Relaxed surfaces of Cs7In8Sb8As3Te (P21)

Miller indices refer to the conventional cell with roughly a = 15.5 Å, b = 7.4 Å, c = 17.9 Å, beta = 91.0°. A slab's termination, or an adsorbate's site, needn't be the most stable one. Unless it was free, the lattice is the bulk crystal's, which may come from another functional.

A (001) slab (6 As, 14 Cs, 16 In, 16 Sb and 2 Te atoms), relaxed in r2SCAN+rVV10 with the first 31 atoms held:
54
Lattice="7.4245 0 0 0 15.4463 0 0 0 34.7685" pbc="T T F"
In 5.395 9.51 12.525
In 1.845 14.209 12.693
In 5.557 1.709 13.024
In 1.683 6.408 13.192
In 5.642 5.102 14.033
In 1.835 3.072 14.184
Sb 4.129 7.535 14.191
Sb 5.428 11.857 14.206
Sb 2.586 11.869 14.286
Sb 0.397 0.581 14.365
As 4.338 2.966 15.062
As 0.532 5.261 15.348
Cs 0.344 8.956 15.472
Cs 3.966 15.052 15.883
Cs 0.234 13.173 17.022
Cs 4.065 10.004 17.234
Cs 3.493 5.484 17.295
Cs 7.132 2.46 17.527
Cs 7.198 6.679 19.13
As 7.008 10.353 19.294
Sb 3.216 12.951 19.344
Te 7.084 15.049 20.306
Sb 4.96 3.769 20.431
Sb 3.434 8.154 20.438
Sb 2.122 3.782 20.452
In 5.721 12.446 20.456
In 1.906 10.591 20.554
In 5.871 9.243 21.504
In 1.958 13.984 21.647
In 5.67 1.463 21.954
In 2.159 6.203 22.097
Cs 3.245 13.339 8.491
Cs 7.156 10.265 8.595
Cs 0.339 0.989 10.06
Cs 4.037 6.872 10.249
As 4.217 10.659 10.38
As 0.568 12.937 10.644
Sb 4.098 15.364 11.329
Sb 6.275 4.059 11.417
Sb 1.704 4.097 11.503
Sb 0.402 8.361 11.53
In 5.501 12.868 11.559
In 1.901 10.792 11.713
In 5.625 4.861 23.024
In 2.019 2.97 23.115
Sb 7.146 7.289 23.144
Sb 5.874 11.646 23.158
Sb 1.283 11.692 23.197
Te 3.386 0.39 23.265
Sb 6.948 2.517 24.281
As 3.308 5.053 24.327
Cs 3.484 8.867 24.39
Cs 0.363 5.544 26.177
Cs 3.91 2.11 26.33

A (111) slab (12 As, 28 Cs, 32 In, 32 Sb and 4 Te atoms), relaxed in r2SCAN+rVV10 with the first 41 atoms held:
108
Lattice="17.138 0 0 2.7913 19.1672 0 0 0 28.9517" pbc="T T F"
Sb 5.708 8.378 12.267
Sb 11.869 17.919 12.335
As 6.379 2.884 12.374
Sb 18.051 8.103 12.538
Cs 13.263 14.437 12.46
Cs 3.556 5.232 12.598
In 15.182 8.194 12.805
Sb 13.2 1.46 12.904
Sb 10.166 8.139 12.927
In 4.765 10.987 12.93
As 7.302 12.154 13.137
Sb 14.343 10.881 13.266
Sb 16.287 16.222 13.697
In 5.158 0.992 13.778
In 7.838 9.591 13.794
Cs 17.856 12.422 13.932
In 17.763 18.617 13.885
Cs 9.608 2.402 14.077
Sb 2.464 2.064 14.36
Cs 8.909 15.708 14.434
Cs 10.714 11.755 14.518
As 14.194 6.547 14.637
Cs 7.308 5.985 14.953
In 1.925 8.91 15.091
In 11.704 7.416 15.24
In 11.795 17.954 15.208
As 3.585 11.011 15.307
Cs 17.383 5.377 15.387
Sb 5.28 16.632 15.714
As 12.303 15.35 15.818
In 14.747 16.525 15.999
Sb 6.693 0.225 16.089
Sb 3.712 6.82 16.087
In 1.834 0.136 16.271
Cs 13.439 3.262 16.304
Te 16.035 0.239 16.418
Cs 6.221 12.976 16.418
As 10.558 5.464 16.649
Sb 7.794 9.554 16.665
Cs 14.562 12.58 16.688
Sb 13.993 19.123 16.748
Cs 12.331 18.325 8.118
As 17.488 9.212 8.232
Cs 10.548 9.069 8.376
As 7.017 13.441 8.855
Cs 3.455 8.105 9.094
In 15.229 9.58 9.326
In 5.363 11.634 9.347
Sb 8.681 19.046 9.327
As 15.594 17.998 9.462
Sb 9.779 2.736 9.555
Cs 16.583 5.889 9.611
In 12.142 1.451 9.823
Sb 6.926 9.276 9.845
Cs 9.572 15.387 9.78
Te 2.066 2.733 9.992
Cs 17.665 14.922 10.002
In 4.754 2.125 10.433
As 13.623 7.892 10.427
Sb 11.062 12.076 10.433
In 17.801 19.075 10.356
Cs 7.915 5.746 10.576
In 17.989 10.276 10.625
In 8.27 11.824 10.634
Sb 14.628 2.619 10.682
Sb 15.555 11.891 10.922
Sb 3.051 12.069 10.892
In 7.981 1.074 11.015
In 12.172 9.821 11.692
Sb 7.263 18.219 11.688
Cs 5.289 14.906 11.849
Te 2.683 17.901 11.904
In 2.06 0.66 11.974
Cs 12.195 5.157 11.985
In 14.709 18.018 12.049
In 14.846 7.761 16.916
In 4.988 9.384 16.881
Sb 16.986 9.681 16.984
Cs 4.864 3.241 17.248
Sb 12.365 9.419 17.247
In 7.478 17.656 17.301
In 8.95 7.235 17.987
Te 16.581 15.434 17.958
Sb 4.035 15.679 18.042
Sb 2.365 5.727 18.435
In 11.451 15.628 18.359
In 18.762 17.232 18.403
In 12.351 6.259 18.544
In 1.815 8.466 18.53
Cs 2.129 12.475 18.525
Sb 8.632 15.414 18.549
As 3.238 0.442 18.626
Cs 9.952 12.035 18.916
Cs 9.634 2.845 18.981
Sb 15.054 5.799 18.959
In 4.828 6.925 19.179
Sb 12.838 18.186 19.163
As 4.088 9.5 19.45
Cs 17.277 2.572 19.512
Sb 7.181 5.606 19.516
Sb 11.01 8.495 19.61
In 14.372 15.908 19.743
In 4.382 17.939 19.734
Sb 12.866 13.722 20.17
Cs 14.592 9.63 20.38
Cs 9.175 18.503 20.538
Cs 7.362 9.243 20.831
Sb 19.074 18.302 20.954

A (100) slab (6 As, 14 Cs, 16 In, 16 Sb and 2 Te atoms), relaxed in r2SCAN+rVV10:
54
Lattice="7.4245 0 0 0 17.89 0 0 0 32.9209" pbc="T T F"
Cs 4.079 6.524 7.981
Sb 0.6 7.45 8.945
Te 3.095 16.584 9.091
In 6.07 8.523 10.52
In 5.292 17.463 10.459
Cs 3.855 13.154 10.633
Cs 7.169 4.327 11.014
Sb 6.911 15.414 11.375
As 4.338 6.771 11.516
In 1.852 7.726 11.538
In 1.969 16.655 11.708
Sb 2.079 1.467 12.539
Sb 4.923 1.482 12.5
Sb 1.74 10.418 12.508
Sb 6.318 10.513 12.486
In 5.65 7.9 13.674
In 5.592 16.736 13.667
As 0.544 6.591 13.804
As 3.258 15.502 13.846
Cs 3.481 4.643 14.136
Cs 0.382 13.464 14.324
In 1.688 8.777 14.884
In 2.125 17.712 14.934
Cs 7.198 2.846 15.368
Cs 4.07 11.756 15.362
Sb 4.123 7.829 16.079
Sb 7.111 16.74 16.09
Sb 3.399 1.557 16.831
Sb 0.411 10.468 16.841
Cs 0.358 6.541 17.559
Cs 3.486 15.451 17.553
In 5.837 0.585 17.987
In 5.4 9.52 18.037
Cs 4.094 4.833 18.597
Cs 7.194 13.655 18.785
As 6.97 2.796 19.075
As 4.257 11.707 19.117
In 1.938 10.397 19.247
In 1.88 1.561 19.254
Sb 2.606 7.785 20.434
Sb 5.452 7.88 20.412
Sb 1.211 16.815 20.42
Sb 5.791 16.83 20.382
In 5.681 1.642 21.213
In 5.564 10.571 21.383
As 0.626 11.526 21.405
Sb 3.199 2.883 21.546
Cs 3.457 13.97 21.907
Cs 0.143 5.144 22.288
In 2.357 9.774 22.4
In 1.579 0.834 22.462
Te 6.807 1.713 23.83
Sb 4.313 10.847 23.976
Cs 0.367 11.773 24.94

A (102) slab (12 As, 28 Cs, 32 In, 32 Sb and 4 Te atoms), relaxed in r2SCAN+rVV10:
108
Lattice="7.4245 0 0 0 36.1046 0 0 0 30.3839" pbc="T T F"
Sb 6.326 31.263 8.109
Sb 5.002 13.141 8.209
Sb 2.165 13.218 8.242
Sb 1.741 31.23 8.18
Cs 4.045 34.347 8.445
Cs 7.215 16.239 8.513
Cs 4.049 20.001 8.537
Cs 7.177 2.104 8.718
In 5.352 10.439 8.883
In 6.047 28.576 8.877
Te 3.161 8.762 9.092
Sb 0.58 26.638 9.101
Cs 0.193 23.015 9.962
Cs 3.294 4.967 10.104
Cs 3.975 25.4 10.084
In 1.871 29.091 10.057
In 2.008 11.179 10.186
Sb 0.421 35.018 10.33
Sb 3.422 16.984 10.401
As 4.223 1.532 10.501
As 6.993 19.5 10.462
In 1.691 32.45 10.774
In 2.178 14.44 10.868
As 4.349 28.631 10.935
In 5.68 31.042 10.956
Sb 6.987 10.207 11.118
In 5.609 12.865 11.084
In 1.909 0.949 11.704
In 1.889 19.038 11.682
Sb 3.214 21.714 11.743
In 5.408 35.546 11.743
In 5.857 17.421 11.837
As 0.591 3.345 11.868
As 0.554 30.457 12.2
Sb 4.104 33.039 12.239
As 3.288 12.434 12.29
Sb 7.167 14.933 12.326
In 5.712 20.728 12.526
In 5.516 2.822 12.611
Cs 7.175 27.022 12.774
Cs 3.918 8.89 12.861
Cs 0.266 6.675 12.993
Sb 4.103 5.081 13.737
Te 7.04 23.09 13.716
Cs 3.489 29.764 14.035
Cs 0.345 33.607 14.032
Cs 3.492 15.528 14.22
In 1.831 3.412 14.268
Cs 0.371 11.785 14.328
In 1.925 21.497 14.276
Sb 5.414 0.619 14.401
Sb 2.572 0.599 14.484
Sb 1.242 18.739 14.485
Sb 5.834 18.721 14.465
Sb 6.284 8.669 15.9
Sb 4.954 26.634 15.899
Sb 2.121 26.652 15.919
Sb 1.702 8.649 15.983
In 5.544 5.856 16.116
In 5.637 23.876 16.108
Cs 4.084 33.588 16.056
Cs 7.204 29.844 16.164
Cs 7.201 15.609 16.348
Cs 4.057 11.766 16.352
Sb 0.391 4.187 16.647
Te 3.328 22.283 16.668
Cs 3.978 2.593 17.391
Cs 0.206 0.379 17.523
Cs 3.462 18.351 17.61
In 1.804 6.446 17.773
In 2 24.645 17.858
Sb 0.392 12.333 18.145
Sb 3.455 30.44 18.058
As 7 32.939 18.093
As 4.266 14.916 18.184
As 4.303 5.923 18.516
In 2.145 27.951 18.547
In 1.695 9.827 18.64
Sb 6.926 23.659 18.641
In 5.622 8.319 18.68
In 5.601 26.335 18.702
In 1.897 32.508 19.3
Sb 3.275 35.166 19.266
In 1.968 14.331 19.428
As 0.637 16.741 19.449
In 5.89 30.933 19.516
In 5.403 12.922 19.61
As 0.51 7.736 19.883
As 3.281 25.873 19.922
Sb 7.134 28.389 19.983
Sb 4.133 10.354 20.054
In 5.72 34.194 20.197
Cs 7.006 4.301 20.28
In 5.584 16.282 20.327
Cs 0.263 19.973 20.3
Cs 3.905 22.358 20.422
Te 6.873 0.506 21.292
Sb 4.292 18.735 21.283
In 2.335 16.797 21.507
In 1.639 34.933 21.501
Cs 3.465 7.164 21.666
Cs 0.337 25.371 21.847
Cs 0.332 11.026 21.939
Cs 3.503 29.134 21.871
Sb 5.878 32.155 22.142
Sb 5.453 14.143 22.204
Sb 1.29 32.231 22.175
Sb 2.614 14.11 22.275

A (111) slab (12 As, 28 Cs, 32 In, 32 Sb and 4 Te atoms), relaxed in r2SCAN+rVV10 with the first 40 atoms held:
108
Lattice="17.138 0 0 2.7913 19.1672 0 0 0 28.7482" pbc="T T F"
Sb 12.294 1.159 12.131
As 9.596 5.291 12.17
Sb 4.129 10.511 12.334
Cs 16.479 16.844 12.257
Cs 6.772 7.639 12.395
In 18.399 10.602 12.601
Sb 16.417 3.868 12.7
Sb 13.383 10.547 12.724
In 7.982 13.395 12.726
As 10.519 14.562 12.934
Sb 17.56 13.288 13.063
Sb 19.503 18.629 13.494
In 8.375 3.4 13.574
In 11.054 11.999 13.59
In 1.05 1.858 13.682
Cs 3.934 14.829 13.729
Cs 12.825 4.81 13.874
Sb 5.681 4.471 14.157
Cs 12.126 18.116 14.23
Cs 13.931 14.163 14.315
As 17.411 8.954 14.434
Cs 10.525 8.393 14.75
In 5.141 11.317 14.888
In 12.22 1.194 15.004
In 14.92 9.824 15.036
As 6.801 13.418 15.104
Cs 3.462 7.785 15.183
Sb 8.497 19.039 15.51
As 15.519 17.757 15.614
In 17.963 18.932 15.796
Sb 9.91 2.633 15.886
Sb 6.928 9.227 15.884
In 5.05 2.543 16.067
Cs 16.656 5.669 16.101
Te 2.113 2.647 16.215
Cs 9.437 15.383 16.215
As 13.774 7.872 16.446
Sb 14.418 2.363 16.545
Sb 11.01 11.961 16.462
Cs 17.779 14.988 16.484
As 3.576 11.576 8.055
Cs 13.781 11.48 8.157
As 10.283 15.924 8.693
Cs 6.72 10.562 8.813
Cs 13.165 17.806 8.951
In 18.459 11.969 9.142
Sb 9.095 2.235 9.163
In 8.633 14.097 9.16
As 15.927 1.135 9.287
Cs 2.64 8.225 9.416
In 15.235 3.72 9.476
Sb 13.032 5.243 9.595
Sb 10.177 11.729 9.654
Cs 3.726 17.32 9.724
Te 5.275 5.141 9.821
In 0.992 2.247 10.148
In 7.971 4.495 10.238
As 16.842 10.292 10.239
Sb 14.307 14.492 10.24
Cs 11.036 8.136 10.288
Sb 17.737 4.956 10.394
In 4.091 12.685 10.419
In 11.528 14.296 10.44
In 11.214 3.443 10.748
Sb 18.784 14.29 10.723
Sb 6.286 14.49 10.689
Sb 7.682 1.445 11.532
In 15.39 12.225 11.489
Cs 8.531 17.344 11.61
Te 3.089 1.142 11.706
In 5.268 3.049 11.767
Cs 15.426 7.543 11.783
In 15.117 1.28 11.87
Sb 8.93 10.781 12.047
In 18.07 10.145 16.71
In 8.204 11.792 16.676
Sb 3.059 12.073 16.792
Cs 8.086 5.69 16.943
Sb 15.603 11.815 17.044
In 7.901 0.905 17.092
In 12.176 9.639 17.777
Te 2.664 17.84 17.788
Sb 7.236 18.142 17.852
In 2.011 0.506 18.213
Sb 5.59 8.143 18.245
Cs 5.306 14.861 18.159
In 14.719 18.068 18.178
In 15.561 8.676 18.339
In 5.033 10.881 18.347
As 6.464 2.912 18.399
Cs 13.266 14.463 18.513
Sb 11.881 17.941 18.542
Cs 12.945 5.295 18.783
Sb 18.256 8.203 18.78
Sb 13.327 1.442 18.986
In 8.053 9.335 18.975
Cs 3.29 5.002 19.27
Sb 10.404 8.003 19.312
As 7.315 11.925 19.258
Sb 14.229 10.92 19.409
In 4.773 1.328 19.48
In 17.616 18.315 19.594
Cs 9.751 2.233 19.992
Sb 16.081 16.14 20.005
Cs 17.824 12.015 20.163
Cs 10.623 11.616 20.565
Sb 2.399 1.474 20.828
Cs 9.163 17.427 21.048

A (100) slab (6 As, 14 Cs, 16 In, 16 Sb and 2 Te atoms), relaxed in r2SCAN+rVV10:
54
Lattice="7.4245 0 0 0 17.89 0 0 0 31.0522" pbc="T T F"
Sb 0.723 7.217 7.974
Cs 0.635 11.013 8.125
Te 3.101 15.986 8.197
In 5.981 7.904 9.478
In 5.302 16.974 9.493
Cs 7.11 3.96 9.704
Cs 3.92 12.855 10.177
Sb 6.959 14.96 10.439
As 4.286 6.288 10.61
In 1.862 7.373 10.572
In 1.987 16.229 10.813
Sb 4.944 1.036 11.498
Sb 6.262 10.057 11.465
Sb 2.096 1.045 11.576
Sb 1.694 10.059 11.627
In 5.609 7.465 12.689
In 5.584 16.313 12.726
As 0.527 6.199 12.818
As 3.248 15.094 12.978
Cs 3.441 4.219 13.194
Cs 0.318 13.01 13.453
In 1.648 8.352 13.955
In 2.143 17.337 14.018
Cs 7.171 2.462 14.363
Cs 4.057 11.317 14.457
Sb 4.11 7.438 15.12
Sb 7.128 16.327 15.132
Sb 3.416 1.156 15.92
Sb 0.398 10.045 15.932
Cs 0.345 6.166 16.595
Cs 3.459 15.021 16.69
In 5.856 0.146 17.035
In 5.361 9.131 17.098
Cs 4.03 4.472 17.599
Cs 7.154 13.264 17.858
As 6.96 2.388 18.074
As 4.239 11.284 18.234
In 1.872 1.17 18.326
In 1.896 10.017 18.363
Sb 5.406 7.423 19.425
Sb 5.808 16.437 19.476
Sb 2.55 7.425 19.587
Sb 1.232 16.447 19.555
In 5.699 1.254 20.239
As 0.574 11.195 20.442
In 5.574 10.109 20.48
Sb 3.247 2.523 20.613
Cs 0.207 4.628 20.875
Cs 3.398 13.522 21.348
In 1.59 0.508 21.559
In 2.268 9.579 21.574
Te 6.813 1.496 22.855
Cs 4.347 6.47 22.928
Sb 4.435 10.266 23.078

A (210) slab (12 As, 28 Cs, 32 In, 32 Sb and 4 Te atoms), relaxed in r2SCAN+rVV10 with the first 47 atoms held:
108
Lattice="17.89 0 0 0.4073 21.4222 0 0 0 28.9435" pbc="T T F"
In 0.54 8.15 12.246
Sb 7.806 5.573 12.307
As 2.779 9.696 12.337
Cs 6.312 16.056 12.302
Sb 10.849 16.274 12.29
Sb 15.908 20.35 12.281
Sb 16.829 11.878 12.548
Cs 13.649 9.685 12.622
Cs 4.744 20.338 12.576
Cs 11.735 5.035 12.725
Sb 10.393 1.346 13.024
As 15.519 3.429 13.214
Cs 4.649 3.714 13.214
Sb 2.797 14.087 13.154
Cs 13.961 14.382 13.153
Sb 1.448 1.597 13.347
Sb 7.825 12.775 13.541
In 7.695 0.768 13.746
In 16.625 1.006 13.758
In 1.526 11.502 13.823
In 10.398 11.512 13.846
Cs 6.562 9.145 13.923
Cs 12.393 19.422 14.215
Sb 10.492 8.707 14.444
Sb 7.856 19.401 14.433
Sb 16.72 7.661 14.486
Te 1.891 18.299 14.47
Cs 2.846 7.178 15.022
In 10.602 15.479 15.05
In 16.772 4.843 15.076
In 7.899 4.866 15.087
In 1.673 15.481 15.289
Sb 1.468 3.555 15.402
Cs 13.174 1.891 15.595
As 6.815 2.442 15.608
As 11.708 12.977 15.648
Sb 7.905 14.735 15.6
Cs 4.829 12.512 15.846
Sb 16.85 15.048 15.863
Cs 13.468 6.826 16.164
Cs 15.452 11.357 16.153
Cs 5.124 17.282 16.245
Sb 10.472 4.512 16.337
Te 16.407 0.078 16.541
As 6.589 6.61 16.621
Sb 1.577 10.803 16.615
In 8.774 8.193 16.695
Cs 6.955 3.68 8.097
Sb 7.78 7.53 8.078
Sb 10.637 3.528 9.007
In 10.02 6.208 8.985
Te 1.792 13.174 9.006
Sb 7.863 9.55 10.035
Cs 13.525 18.065 10.007
In 10.575 10.114 10.148
Cs 4.731 7.323 10.212
As 7.241 18.56 10.176
Cs 15.367 6.241 10.32
As 11.712 7.752 10.337
In 8.09 20.946 10.268
In 1.391 10.85 10.394
Cs 13.491 1.584 10.547
Sb 16.736 9.825 10.555
Cs 5.114 12.257 10.589
Sb 1.485 5.782 10.99
Te 16.849 16.294 10.994
Sb 10.848 20.778 10.983
In 8.93 3.08 11.239
As 6.611 1.637 11.263
As 11.591 12.143 11.407
In 0.556 14.041 11.439
In 9.697 13.871 11.722
In 9.425 7.839 11.929
In 9.166 18.572 11.997
In 0.104 3.825 12.216
In 17.528 18.268 12.786
In 9.766 19.207 16.546
In 9.284 12.547 16.709
As 11.314 17.177 16.911
In 0.674 19.253 16.949
In 17.811 8.55 16.97
In 17.617 2.471 17.303
In 8.794 2.26 17.387
In 0.423 13.28 17.666
As 2.786 14.735 17.678
Sb 15.453 4.13 17.755
Sb 10.81 21.413 17.845
Sb 7.856 10.593 17.934
Sb 16.902 17.063 17.872
Cs 4.351 3.886 18.043
Cs 6.552 21.165 18.074
Cs 13.651 14.854 18.187
Sb 10.477 6.538 18.362
Cs 11.815 10.128 18.516
Cs 13.802 19.341 18.503
In 7.948 5.31 18.586
As 15.539 8.69 18.593
In 1.764 16.88 18.676
Sb 2.794 19.447 18.747
Sb 1.533 6.854 18.812
In 16.682 6.363 18.894
Cs 5.227 8.472 19.425
Sb 7.571 2.971 19.927
In 17.259 10.259 19.871
Sb 16.621 12.934 19.898
Cs 11.411 3.153 19.987
Sb 1.692 8.973 20.643
Cs 2.487 12.692 20.745

A (21-1) slab (12 As, 28 Cs, 32 In, 32 Sb and 4 Te atoms), relaxed in r2SCAN+rVV10 with the first 54 atoms held:
108
Lattice="19.3694 0 0 6.0679 20.5489 0 0 0 30.091" pbc="T T F"
Sb 10.663 1.763 12.583
Sb 10.804 12.327 12.673
In 3.563 10.969 12.791
As 15.114 13.773 12.802
As 6.534 0.752 12.928
As 17.019 4.222 13.286
Cs 16.791 10.774 13.292
Te 5.884 17.376 13.343
In 10.172 5.712 13.435
In 13.731 16.006 13.361
In 17.548 1.562 13.475
Cs 3.964 6.369 13.536
Cs 18.474 15.18 13.737
In 12.287 10.101 13.762
Cs 7.441 10.942 13.783
Sb 15.864 17.861 13.817
Cs 13.817 6.767 13.916
As 7.712 4.744 13.985
In 8.852 0.004 14.061
Cs 9.091 15.434 14.106
Sb 19.605 7.894 14.182
In 5.161 14.648 14.174
Sb 1.835 3.193 14.276
Sb 11.679 3.526 14.569
In 19.067 5.116 14.716
Sb 10.215 8.314 14.651
Cs 11.619 18.797 15.134
Cs 18.658 20.348 15.233
Sb 4.196 10.054 15.446
In 14.613 13.257 15.41
Sb 22.068 14.87 15.503
Cs 5.316 2.75 15.872
Sb 14.119 10.481 15.941
Sb 12.488 15.151 15.867
In 9.233 3.591 16.035
In 5.501 18.349 16.012
As 6.676 13.557 16.15
Te 17.869 0.495 16.198
Cs 15.103 3.138 16.233
Cs 19.876 11.642 16.164
In 21.497 8.277 16.311
Cs 7.055 7.246 16.418
In 16.188 16.932 16.526
Cs 10.462 11.939 16.576
Sb 8.455 0.909 16.748
In 20.014 2.324 16.719
Cs 16.844 7.774 16.72
In 4.172 12.641 16.699
As 16.71 14.191 16.767
Sb 8.085 17.719 16.951
In 10.881 7.381 17.282
Sb 18.395 4.488 17.527
Sb 3.573 6.004 17.457
Sb 23.137 16.614 17.47
Te 22.327 12.885 8.108
Cs 6.403 11.407 8.779
In 21.773 10.597 9.53
Sb 20.882 5.51 10.221
Sb 19.158 10.233 10.371
Sb 11.174 5.868 10.747
Cs 17.017 7.088 10.711
Sb 9.581 10.633 10.747
In 22.078 13.85 10.784
Cs 4.046 2.35 10.943
In 11.459 8.602 10.865
Te 21.073 16.47 10.873
Cs 18.211 19.058 10.883
As 3.885 8.988 10.983
Cs 7.622 7.286 11.118
Cs 13.918 3.227 11.265
In 20.712 8.026 11.504
As 13.865 9.545 11.553
In 19.256 3.913 11.704
In 13.423 12.131 11.772
Sb 5.236 13.174 11.839
Sb 20.299 12.067 12.248
In 22.676 18.099 12.421
Sb 0.785 1.275 12.484
In 8.058 2.7 12.541
Sb 21.486 20.535 12.565
In 6.408 15.672 17.529
Sb 13.601 17.011 17.716
Sb 13.531 6.274 17.77
As 9.343 5.253 18.065
As 17.848 18.229 18.078
In 10.772 0.047 18.177
In 20.324 6.291 18.366
In 14.554 14.411 18.403
As 19.878 8.864 18.497
In 13.047 10.303 18.639
Cs 19.681 15.258 18.701
Cs 21.139 19.612 18.885
Cs 6.736 11.059 18.99
As 10.563 9.305 19.13
Sb 12.642 1.831 19.169
In 11.646 4.478 19.201
In 2.902 9.794 19.221
Cs 10.477 15.762 19.327
Sb 4.761 7.743 19.367
Cs 16.746 11.278 19.396
Sb 22.523 12.535 19.354
Sb 14.599 8.089 19.708
Sb 13.008 12.794 19.971
Cs 8.815 2.544 20.432
In 11.972 7.587 20.645
Cs 14.979 4.464 20.992
Cs 8.179 7.163 20.962
Sb 11.352 5.264 21.962

A (21-2) slab (18 As, 42 Cs, 48 In, 48 Sb and 6 Te atoms), relaxed in r2SCAN+rVV10 with the first 89 atoms held:
162
Lattice="21.4261 0 0 -10.6309 20.6767 0 0 0 32.5862" pbc="T T F"
As 9.547 7.973 12.488
In 4.752 2.114 12.762
Cs 3.679 5.97 12.794
Sb 5.415 9.484 12.786
In -0.572 12.402 12.819
Cs 8.994 15.838 12.785
Cs -1.096 6.351 13.029
Sb -6.206 19.912 13.014
Cs 9.05 3.934 13.063
Te 19.376 2.65 13.194
Cs 4.055 16.305 13.168
Sb 2.231 12.837 13.256
Sb 6.767 18.848 13.346
Cs 16.389 8.033 13.658
As -2.062 14.432 13.698
In -4.542 13.135 13.783
Sb -1.786 10.023 13.903
In 0.771 2.934 13.98
In 10.222 10.212 14.028
In 4.668 20.54 14.048
Sb 12.699 3.011 14.065
As 2.267 19.273 14.179
Sb 8.643 0.213 14.687
Cs 12.137 6.764 14.747
Sb 13.014 10.403 14.716
Cs -3.953 17.265 14.701
Cs 1.867 9.199 14.847
Sb 6.425 13.868 14.844
As -6.354 14.763 14.839
Cs -8.655 17.731 15.041
In 11.459 0.609 15.137
Sb 5.45 3.615 15.118
In 6.12 11.014 15.109
Cs 7.334 7.283 15.178
As 1.388 5.132 15.454
Sb -3.747 11.124 15.643
Cs 0.733 15.757 15.734
Sb 1.255 0.917 15.871
In 18.551 2.693 15.939
In 13.322 13.005 15.869
Sb 10.939 14.591 15.932
As 8.564 10.396 16.093
In 2.777 12.541 16.065
Sb 18.424 5.499 16.187
In -2.032 13.383 16.186
In 7.74 2.396 16.325
Te 16.231 1.133 16.533
In 2.976 3.195 16.519
In 8.625 13.037 16.583
Sb 4.446 14.823 16.649
In 13.869 2.753 16.654
Cs 7.762 16.857 16.811
Cs -5.659 20.608 16.806
Sb 9.511 4.648 16.928
As 4.402 10.659 17.117
In -0.394 4.8 17.392
Cs -1.466 8.657 17.423
Sb 0.269 12.171 17.416
In -5.717 15.088 17.449
Cs 3.849 18.524 17.415
Sb -0.72 1.921 17.643
Cs 3.905 6.62 17.692
Cs 15.185 9.038 17.659
Te 14.23 5.337 17.823
Cs -1.091 18.991 17.797
Sb -2.915 15.523 17.885
Sb 12.253 0.858 17.975
Cs 11.243 10.72 18.287
As -7.207 17.118 18.327
In 11.738 15.822 18.412
Sb 14.495 12.709 18.533
In 17.052 5.62 18.609
In 10.153 2.55 18.677
Sb 7.553 5.698 18.694
In 5.076 12.899 18.657
As 7.752 1.282 18.808
Sb 3.498 2.9 19.317
Sb 7.869 13.089 19.345
Cs -9.098 19.951 19.331
Cs 6.992 9.451 19.376
Cs -3.278 11.885 19.477
Sb 1.279 16.555 19.473
As 9.927 17.449 19.469
Sb 0.305 6.301 19.747
In 0.975 13.701 19.739
Cs 7.626 20.417 19.67
In 6.314 3.295 19.767
Cs 2.188 9.969 19.807
As -3.758 7.819 20.083
Cs 3.39 3.543 8.155
Sb 7.479 9.923 8.489
Te -7.517 20.422 8.527
In 4.782 9.485 8.83
As 3.184 11.635 9.057
Sb 3.327 7.172 9.259
In 0.798 10.637 9.572
Cs 1.439 14.481 9.809
In 5.437 0.294 9.879
Cs 7.133 6.384 9.896
Sb 11.57 11.217 10.148
As -1.193 12.232 10.111
Sb 10.567 0.784 10.254
Cs 12.815 4.439 10.25
Cs -3.615 15.021 10.297
Cs 6.164 12.959 10.55
As 6.556 2.475 10.802
Sb 1.374 8.305 10.932
In 11.498 8.504 10.894
In 2.247 0.026 11.241
As 13.884 7.669 11.313
In 7.918 9.813 11.282
Sb -5.497 12.012 11.284
Sb -4.11 18.885 11.343
In -2.999 10.855 11.428
Sb 2.172 2.81 11.595
In 3.155 10.664 11.631
Te 10.838 19.06 11.738
In 8.242 0.561 11.831
In 13.739 10.277 11.948
Sb 9.579 12.096 11.983
In 12.571 0.367 12.057
Cs 12.831 14.088 12.2
Sb 14.816 2.09 12.413
Cs -0.529 18.06 12.355
In 8.799 20.531 12.883
In 8.055 15.832 20.102
Sb 12.402 13.725 20.22
Cs -4.383 18.359 20.156
Sb 17.52 3.612 20.504
In -6.821 15.452 20.475
In 13.363 5.471 20.579
As 3.442 13.062 20.715
Sb 5.808 17.314 20.714
In -2.472 15.23 20.766
In 2.551 5.09 20.905
Sb 13.056 8.228 21.065
Te 11.142 3.689 21.158
In 8.707 5.073 21.18
In 3.544 15.691 21.2
Sb -0.749 17.56 21.216
In -2.196 5.896 21.273
In 15.626 7.291 21.589
Sb 4.356 7.415 21.618
As -0.772 13.358 21.742
Cs -0.521 2.753 22.04
Cs 2.877 19.304 22.003
Cs 9.366 0.594 22.115
Sb 15.501 4.523 22.275
Sb -4.825 15.145 22.33
Cs 14.576 11.599 22.378
Cs -1.405 9.385 22.606
Sb 6.997 3.474 22.705
In 0.485 15.524 22.748
Cs 4.102 1.17 22.764
Cs 6.21 13.907 22.927
In 4.791 5.128 23.094
Sb 2.374 8.542 23.271
As 2.427 4.088 23.478
In 0.876 6.264 23.712
Cs 1.985 12.25 23.978
Sb 2.873 15.988 23.993
Sb -1.815 5.834 24.062
